Relaxed structures from a DFT study of the aqueous cleavage of the Si-O bond of Si(OH)-O at a corner of the prism Si6O9, on the edge between its two triangles, whose other corners bear H (a cluster model of SiO2) by HF2⁻; 3 further explicit waters

They can include metastable forms and fragments. Learned potentials proposed many of the starting structures.

The reactants' complex (2 F, 13 H, 13 O and 6 Si atoms, charge -1, singlet), relaxed in B3LYP-D4 in a continuum of water:
34
pbc="F F F"
O -0.661 1.236 2.836
Si 0.283 0.7 1.658
O -0.263 1.107 0.166
Si 0.499 1.585 -1.203
O 0.722 0.275 -2.16
Si 1.407 -1.201 -2.021
O 2.992 -1.022 -1.63
Si 3.772 -0.981 -0.182
O 3.863 0.57 0.322
Si 2.859 1.823 0.636
O 1.973 2.131 -0.716
O 1.779 1.358 1.784
O 2.803 -1.815 0.853
Si 1.186 -2.098 0.849
O 0.715 -1.968 -0.731
O 0.434 -0.929 1.698
F -3.099 0.7 2.367
F -3.19 -1.496 1.644
O -3.438 2.236 0.099
O -2.237 -1.872 -0.886
O -2.921 0.505 -2.061
H -1.645 1.053 2.739
H -0.243 2.607 -1.93
H 1.229 -1.956 -3.254
H 5.105 -1.562 -0.267
H 3.632 2.984 1.056
H 0.862 -3.41 1.396
H -3.154 -0.502 1.978
H -3.31 1.68 0.895
H -3.203 1.655 -0.657
H -1.27 -1.961 -0.832
H -2.537 -1.753 0.041
H -2.622 -0.36 -1.684
H -2.323 0.685 -2.801

The products' complex (2 F, 13 H, 13 O and 6 Si atoms, charge -1, singlet), relaxed in B3LYP-D4 in a continuum of water:
34
pbc="F F F"
O 1.372 -1.835 0.736
Si 1.927 -0.363 1.005
O 1.559 0.704 -0.177
Si 0.719 2.115 -0.195
O -0.789 1.852 -0.759
Si -2.23 1.236 -0.315
O -2.6 1.744 1.203
Si -2.392 1.02 2.666
O -0.92 1.419 3.25
Si 0.615 1.693 2.778
O 0.608 2.566 1.386
O 1.323 0.255 2.392
O -2.443 -0.591 2.374
Si -2.364 -1.503 1.001
O -2.093 -0.404 -0.214
O -1.176 -2.595 1.061
F 1.608 -2.784 -1.436
F 3.524 -0.385 1.134
O -0.426 -1.369 -2.446
O 3.267 -1.002 -2.638
O 1.106 0.73 -3.338
H 1.503 -2.292 -0.239
H 1.383 3.136 -0.995
H -3.25 1.639 -1.277
H -3.421 1.432 3.616
H 1.34 2.378 3.842
H -3.628 -2.211 0.797
H 2.608 -0.331 -2.915
H 0.292 -1.937 -2.074
H -0.972 -1.114 -1.682
H -0.222 -2.322 1.006
H 2.717 -1.697 -2.21
H 0.975 0.792 -4.296
H 0.481 0.022 -3.041

An intermediate (2 F, 13 H, 13 O and 6 Si atoms, charge -1, singlet), relaxed in B3LYP-D4 in a continuum of water:
34
pbc="F F F"
O 2.713 -0.989 0.503
Si 0.781 -1.323 0.768
O 0.563 0.005 -0.323
Si 0.51 1.603 -0.359
O -1.017 2.079 -0.781
Si -2.491 1.634 -0.24
O -2.653 2.124 1.325
Si -2.359 1.322 2.735
O -0.81 1.563 3.182
Si 0.687 1.257 2.547
O 0.817 2.157 1.166
O 0.843 -0.294 2.18
O -2.597 -0.263 2.395
Si -2.353 -1.116 0.994
O -2.597 -0.005 -0.22
O -0.889 -1.738 0.934
F 0.912 -2.361 -0.615
F 1.309 -2.623 1.717
O -0.917 -1.579 -2.492
O 3.314 -0.399 -1.991
O 1.166 -0.187 -3.683
H 2.95 -0.8 -0.46
H 1.434 2.225 -1.309
H -3.524 2.229 -1.083
H -3.255 1.784 3.791
H 1.668 1.722 3.531
H -3.376 -2.159 0.894
H 2.525 -0.334 -2.591
H -0.304 -1.911 -1.8
H -1.505 -0.972 -2.012
H 3.261 -1.736 0.79
H 3.901 -1.045 -2.411
H 0.366 -0.617 -3.294
H 0.925 0.746 -3.788

An intermediate (2 F, 13 H, 13 O and 6 Si atoms, charge -1, singlet), relaxed in B3LYP-D4 in a continuum of water:
34
pbc="F F F"
O 1.369 2.178 0.666
Si 1.317 0.542 1.039
O 0.33 0.33 -0.434
Si 0.291 -0.554 -1.781
O -1.017 -1.558 -1.711
Si -1.614 -2.527 -0.54
O -0.503 -3.699 -0.211
Si 0.711 -3.743 0.9
O 2.079 -3.172 0.216
Si 2.619 -1.797 -0.505
O 1.654 -1.483 -1.801
O 2.479 -0.554 0.526
O 0.247 -2.736 2.109
Si -0.777 -1.436 2.136
O -1.786 -1.671 0.851
O 0.087 -0.085 1.99
F -2.867 1.672 2.219
F 2.252 0.858 2.445
O -2.145 1.478 -0.085
O -1.785 3.802 -1.43
O 0.877 3.332 -1.738
H 1.862 2.707 1.311
H 0.189 0.222 -3.016
H -2.88 -3.108 -0.974
H 0.936 -5.101 1.385
H 4.002 -2.004 -0.927
H -1.549 -1.418 3.376
H -0.815 3.695 -1.609
H -2.546 1.601 1.26
H -2.076 2.347 -0.561
H -2.208 3.782 -2.303
H 1.427 4.129 -1.769
H 1.09 2.903 -0.871
H -1.249 1.071 -0.162

An intermediate (2 F, 13 H, 13 O and 6 Si atoms, charge -1, singlet), relaxed in B3LYP-D4 in a continuum of water:
34
pbc="F F F"
O -1.134 -0.083 2.387
Si 0.307 0.06 1.374
O 1.752 0.089 0.365
Si 2.764 1.192 -0.193
O 2.844 1.056 -1.844
Si 1.678 0.867 -2.969
O 0.812 2.264 -3.09
Si -0.545 2.739 -2.283
O -0.11 3.552 -0.937
Si 0.591 3.046 0.478
O 2.172 2.697 0.152
O -0.146 1.716 0.975
O -1.326 1.359 -1.865
Si -0.807 -0.194 -1.633
O 0.614 -0.28 -2.477
O -0.657 -0.59 -0.079
F 0.67 -1.578 1.796
F 1.244 0.59 2.721
O -1.888 -2.766 0.414
O -2.561 -2.204 2.778
O 0.357 -4.014 0.772
H -1.655 0.729 2.343
H 4.141 1.09 0.305
H 2.282 0.522 -4.254
H -1.376 3.593 -3.128
H 0.525 4.176 1.411
H -1.771 -1.108 -2.257
H -3.489 -1.948 2.89
H -1.107 -3.41 0.488
H -1.425 -1.859 0.206
H -2.036 -1.337 2.7
H 0.861 -4.178 -0.041
H 0.682 -3.151 1.117
H -2.26 -2.638 1.378
